Relaxed crystal structures

Mn2CoNi2 (C2/m), relaxed in r2SCAN:
{"group": "I2/m", "cell": {"a": 5.868, "b": 3.442, "c": 5.807, "beta": 89.72}, "sites": [["Co", "2a", 0, 0, 0], ["Mn", "4i", 0.2039, 0, 0.4113], ["Ni", "4i", 0.6019, 0, 0.2089]]}

MnCoNi2Al2 (P4/mmm), relaxed in r2SCAN:
{"group": "P4/mmm", "cell": {"a": 2.887, "c": 8.549}, "sites": [["Mn", "1a", 0, 0, 0], ["Ni", "2h", 0.5, 0.5, 0.171], ["Al", "2g", 0, 0, 0.3386], ["Co", "1d", 0.5, 0.5, 0.5]]}

MnCoNi2Be2 (P4mm), relaxed in r2SCAN:
{"group": "P4mm", "cell": {"a": 2.555, "c": 8.926}, "sites": [["Mn", "1a", 0, 0, 0], ["Co", "1b", 0.5, 0.5, 0.2007], ["Be", "1a", 0, 0, 0.3534], ["Ni", "1b", 0.5, 0.5, 0.5016], ["Be", "1a", 0, 0, 0.6507], ["Ni", "1b", 0.5, 0.5, 0.797]]}

Mn2CoNi2Si (C2/m), relaxed in r2SCAN:
{"group": "C2/m", "cell": {"a": 7.818, "b": 4.789, "c": 4.574, "beta": 122.41}, "sites": [["Si", "2a", 0, 0, 0], ["Co", "2c", 0, 0, 0.5], ["Ni", "4e", 0.25, 0.25, 0], ["Mn", "4i", 0.3728, 0, 0.6188]]}

MnCoNi2Ge2 (P-3m1), relaxed in r2SCAN:
{"group": "P-3m1", "cell": {"a": 4.043, "c": 5.165}, "sites": [["Mn", "1a", 0, 0, 0], ["Co", "1b", 0, 0, 0.5], ["Ge", "2d", "1/3", "2/3", 0.2767], ["Ni", "2d", "1/3", "2/3", 0.7601]]}

MnCoNi2Ge2 (Pmma), relaxed in r2SCAN:
{"group": "Pmma", "cell": {"a": 5.196, "b": 3.995, "c": 6.992}, "sites": [["Mn", "2a", 0, 0, 0], ["Ni", "2d", 0, 0.5, 0.5], ["Ni", "2e", 0.25, 0, 0.3346], ["Co", "2f", 0.25, 0.5, 0.8338], ["Ge", "2e", 0.25, 0, 0.6605], ["Ge", "2f", 0.25, 0.5, 0.1736]]}

MnCoNi2Ge2 (P3m1), relaxed in r2SCAN:
{"group": "P3m1", "cell": {"a": 4.037, "c": 5.158}, "sites": [["Mn", "1a", 0, 0, 0], ["Ni", "1a", 0, 0, 0.4964], ["Ge", "1b", "1/3", "2/3", 0.2609], ["Ni", "1b", "1/3", "2/3", 0.7309], ["Ge", "1c", "2/3", "1/3", 0.7212], ["Co", "1c", "2/3", "1/3", 0.224]]}

Mn3CoNi2 (R32), relaxed in r2SCAN:
{"group": "R32", "cell": {"a": 4.538, "c": 12.29}, "sites": [["Co", "3a", 0, 0, 0], ["Ni", "6c", 0, 0, 0.3331], ["Mn", "9e", 0.3336, 0, 0.5]]}

FeCoNi2Ge2 (P-3m1), relaxed in r2SCAN:
{"group": "P-3m1", "cell": {"a": 4.039, "c": 5.04}, "sites": [["Fe", "1a", 0, 0, 0], ["Co", "1b", 0, 0, 0.5], ["Ge", "2d", "1/3", "2/3", 0.2713], ["Ni", "2d", "1/3", "2/3", 0.7662]]}

MnCoNi2Si2 (P-3m1), relaxed in r2SCAN:
{"group": "P-3m1", "cell": {"a": 3.921, "c": 5.059}, "sites": [["Mn", "1a", 0, 0, 0], ["Co", "1b", 0, 0, 0.5], ["Si", "2d", "1/3", "2/3", 0.2901], ["Ni", "2d", "1/3", "2/3", 0.7636]]}
